Relaxed structures: IrIn8O8

One point defect at a time was put into IrIn8O8: O vacancy; Ir-on-In antisite (site 1 of 2); C interstitial. The perfect cell has 34 atoms. Its lattice was held, and the atoms relaxed.

A neutral O vacancy in IrIn8O8 (I4/mmm), 34-atom cell, spin-polarized, relaxed in r2SCAN:
33
Lattice="5.1324 0 5.1324 5.1324 0 -5.1324 0 10.2617 0" pbc="T T T"
O 3.75 6.563 -3.721
In 5.139 5.143 -2.612
In 2.582 7.801 -2.55
In 5.106 10.261 -2.548
O 6.478 1.335 -1.366
O 3.716 1.431 -1.417
O 1.411 6.563 -1.383
O 6.504 8.843 -1.404
O 3.78 8.945 -1.352
In 5.109 2.503 -0.023
In 2.52 5.143 0.007
Ir 5.115 5.106 -0.017
In 0.018 7.66 0.018
In 5.108 7.738 -0.024
In 7.626 10.228 0.002
In 2.584 10.261 -0.026
In 7.678 5.279 0.138
In 0.151 2.546 0.151
O 8.91 3.789 1.236
O 3.766 1.335 1.346
O 6.477 8.879 1.345
O 6.496 1.386 1.364
O 1.366 6.475 1.366
O 3.728 8.843 1.371
O 1.466 3.723 1.466
In 7.659 2.623 2.526
In 5.271 5.279 2.546
In 5.135 10.228 2.494
In 2.602 2.433 2.602
In 2.593 7.639 2.593
O 6.368 3.789 3.778
O 3.769 6.314 3.769
Ir 5.095 0 5.095

A neutral O vacancy in IrIn8O8 (I4/mmm), 34-atom cell, spin-polarized, relaxed in PBEsol:
33
Lattice="5.1228 0 5.1228 5.1228 0 -5.1228 0 10.2495 0" pbc="T T T"
O 3.745 6.55 -3.716
In 5.129 5.134 -2.606
In 5.099 0.002 -2.549
In 2.577 7.79 -2.546
O 6.467 1.336 -1.363
O 3.711 1.425 -1.412
O 1.406 6.55 -1.378
O 6.488 8.837 -1.4
O 3.774 8.936 -1.348
In 2.574 0.002 -0.024
In 5.099 2.504 -0.023
In 2.517 5.134 0.006
Ir 5.104 5.098 -0.019
In 0.015 7.654 0.015
In 5.099 7.721 -0.024
In 7.615 10.217 0.001
In 7.66 5.268 0.135
In 0.153 2.537 0.153
O 8.895 3.783 1.232
O 3.759 1.336 1.344
O 6.462 8.87 1.339
O 6.482 1.381 1.359
O 1.361 6.467 1.361
O 3.723 8.837 1.365
O 1.465 3.722 1.465
In 7.645 2.619 2.522
In 5.257 5.268 2.537
In 5.124 10.217 2.492
In 2.612 2.448 2.612
In 2.587 7.631 2.587
O 6.355 3.783 3.772
O 3.763 6.309 3.763
Ir 5.084 10.248 5.084

A neutral Ir-on-In antisite (site 1 of 2) in IrIn8O8 (I4/mmm), 34-atom cell, spin-polarized, relaxed in r2SCAN:
{"group": "P-4m2", "cell": {"a": 7.258, "c": 10.262}, "sites": [["In", "1b", 0.5, 0.5, 0], ["In", "1c", 0.5, 0.5, 0.5], ["In", "1d", 0, 0, 0.5], ["In", "2g", 0, 0.5, 0.0045], ["In", "2g", 0, 0.5, 0.5068], ["In", "8l", 0.253, 0.255, 0.7445], ["Ir", "1a", 0, 0, 0], ["Ir", "2g", 0, 0.5, 0.254], ["O", "4j", 0, 0.2104, 0.8968], ["O", "4j", 0, 0.2309, 0.6222], ["O", "4k", 0.2579, 0.5, 0.885], ["O", "4k", 0.2684, 0.5, 0.6159]]}

A neutral Ir-on-In antisite (site 1 of 2) in IrIn8O8 (I4/mmm), 34-atom cell, spin-polarized, relaxed in PBEsol:
{"group": "P-4m2", "cell": {"a": 7.245, "c": 10.25}, "sites": [["In", "1b", 0.5, 0.5, 0], ["In", "1c", 0.5, 0.5, 0.5], ["In", "1d", 0, 0, 0.5], ["In", "2g", 0, 0.5, 0.005], ["In", "2g", 0, 0.5, 0.5062], ["In", "8l", 0.2535, 0.2547, 0.7446], ["Ir", "1a", 0, 0, 0], ["Ir", "2g", 0, 0.5, 0.254], ["O", "4j", 0, 0.2104, 0.8967], ["O", "4j", 0, 0.2314, 0.6223], ["O", "4k", 0.2577, 0.5, 0.8847], ["O", "4k", 0.2678, 0.5, 0.616]]}

A neutral C interstitial in IrIn8O8 (I4/mmm), 34-atom cell, spin-polarized, relaxed in r2SCAN:
35
Lattice="5.1324 0 5.1324 5.1324 0 -5.1324 0 10.2617 0" pbc="T T T"
O 3.768 3.699 -3.752
In 5.135 5.076 -2.795
In 5.183 0.036 -2.459
In 2.61 2.497 -2.522
In 2.736 7.588 -2.396
O 1.38 3.699 -1.365
O 6.57 1.354 -1.267
O 3.855 1.476 -1.278
O 6.578 8.871 -1.283
O 3.843 9.018 -1.289
C 4.073 6.236 -1.06
In 2.337 5.076 0.003
Ir 5.097 5.141 -0.035
In 7.761 5.058 -0.016
In 2.673 0.036 0.05
In 5.246 2.466 0.114
In 5.236 7.922 0.104
Ir 0.083 10.216 0.083
In 7.762 10.203 0.099
O 8.882 6.431 1.243
O 6.574 1.284 1.442
O 3.866 1.354 1.438
O 1.411 3.708 1.411
O 1.378 6.463 1.378
O 3.849 8.871 1.445
O 6.635 8.764 1.503
In 2.533 7.735 2.533
In 2.595 2.457 2.595
In 5.116 5.058 2.629
In 5.231 10.203 2.629
O 3.655 6.418 3.655
O 3.763 3.712 3.763
O 6.375 6.431 3.75
In 5.12 2.513 5.12
In 5.061 7.639 5.061

A neutral C interstitial in IrIn8O8 (I4/mmm), 34-atom cell, spin-polarized, relaxed in PBEsol:
35
Lattice="5.1228 0 5.1228 5.1228 0 -5.1228 0 10.2495 0" pbc="T T T"
O 3.758 3.694 -3.751
In 5.124 5.07 -2.786
In 5.177 0.036 -2.454
In 2.608 2.492 -2.515
In 2.733 7.578 -2.39
O 1.372 3.694 -1.365
O 6.559 1.352 -1.258
O 3.853 1.471 -1.27
O 6.567 8.867 -1.278
O 3.84 9.007 -1.283
C 4.058 6.236 -1.065
In 7.738 5.05 -0.018
In 2.337 5.07 0.001
Ir 5.084 5.138 -0.039
In 2.668 0.036 0.054
In 5.24 2.474 0.117
In 5.229 7.903 0.106
Ir 0.087 10.202 0.087
In 7.754 10.191 0.101
O 8.864 6.421 1.237
O 6.561 1.281 1.439
O 3.865 1.352 1.437
O 1.403 3.702 1.403
O 1.37 6.459 1.37
O 3.844 8.867 1.444
O 6.625 8.758 1.502
In 2.527 7.726 2.527
In 2.588 2.453 2.588
In 5.105 5.05 2.615
In 5.224 10.191 2.632
O 3.649 6.407 3.649
O 6.359 6.421 3.742
O 3.756 3.708 3.756
In 5.049 7.631 5.049
In 5.109 2.506 5.109
